Relaxed point defects in Ca2Ir2Cu (C2/c)

Each is one defect in a periodic cell, named by the atoms that it adds and removes. Nearby atoms may have rearranged, and its site needn't be the most stable one. Unless it was free, the lattice is the bulk crystal's, which may come from another functional.

One Ca vacancy (Ca19Cu10Ir20), relaxed in r2SCAN:
49
Lattice="4.3818 -8.3727 -0.0759 -1.5045 -5.5818 8.215 -8.7636 -11.1637 0.1517" pbc="T T T"
Ir 1.181 -7.628 -0.006
Ir 1.097 -2.105 -0.008
Ir -3.301 -15.955 0.101
Ir -3.265 -4.852 0.121
Ir -3.287 -10.413 0.159
Ca 1.112 -10.425 1.227
Ca -3.249 -7.622 1.33
Ca 1.15 -4.891 1.282
Ca -3.344 -13.224 1.354
Cu -0.289 -7.797 2.041
Cu -0.391 -2.366 2.019
Cu -4.745 -16.184 2.149
Cu -0.407 -13.391 2.069
Cu -4.868 -10.589 2.146
Ca -5.73 -18.971 2.63
Ca -1.894 -16.11 2.789
Ca -6.393 -13.052 2.898
Ca -1.891 -10.422 2.864
Ca -1.872 -4.853 2.861
Ir 2.547 -10.42 3.972
Ir -1.871 -7.635 4.046
Ir 0.352 -14.694 4.126
Ir -1.915 -13.223 4.088
Ir 0.428 -9.102 4.07
Ir -6.231 -15.995 4.167
Ir -4.047 -11.874 4.224
Ir -6.306 -10.396 4.242
Ir -4.031 -17.43 4.305
Ir -8.362 -14.692 4.303
Ca 0.475 -6.406 5.221
Ca 0.349 -11.874 5.329
Ca -4.045 -20.263 5.544
Ca -4.101 -14.635 5.495
Ca -4.043 -9.074 5.457
Cu -1.122 -8.954 6.101
Cu -5.529 -22.862 6.205
Cu -1.119 -14.504 6.167
Cu -5.528 -17.301 6.313
Cu -5.523 -11.706 6.267
Ca 1.888 -14.617 6.861
Ca -2.627 -17.449 6.998
Ca -2.604 -11.9 6.955
Ca -7.04 -20.271 7.057
Ca -7.166 -14.8 7.215
Ir 1.796 -11.857 8.091
Ir -2.627 -9.14 8.149
Ir -2.644 -20.263 8.221
Ir -2.628 -14.677 8.201
Ir -7.08 -17.497 8.296
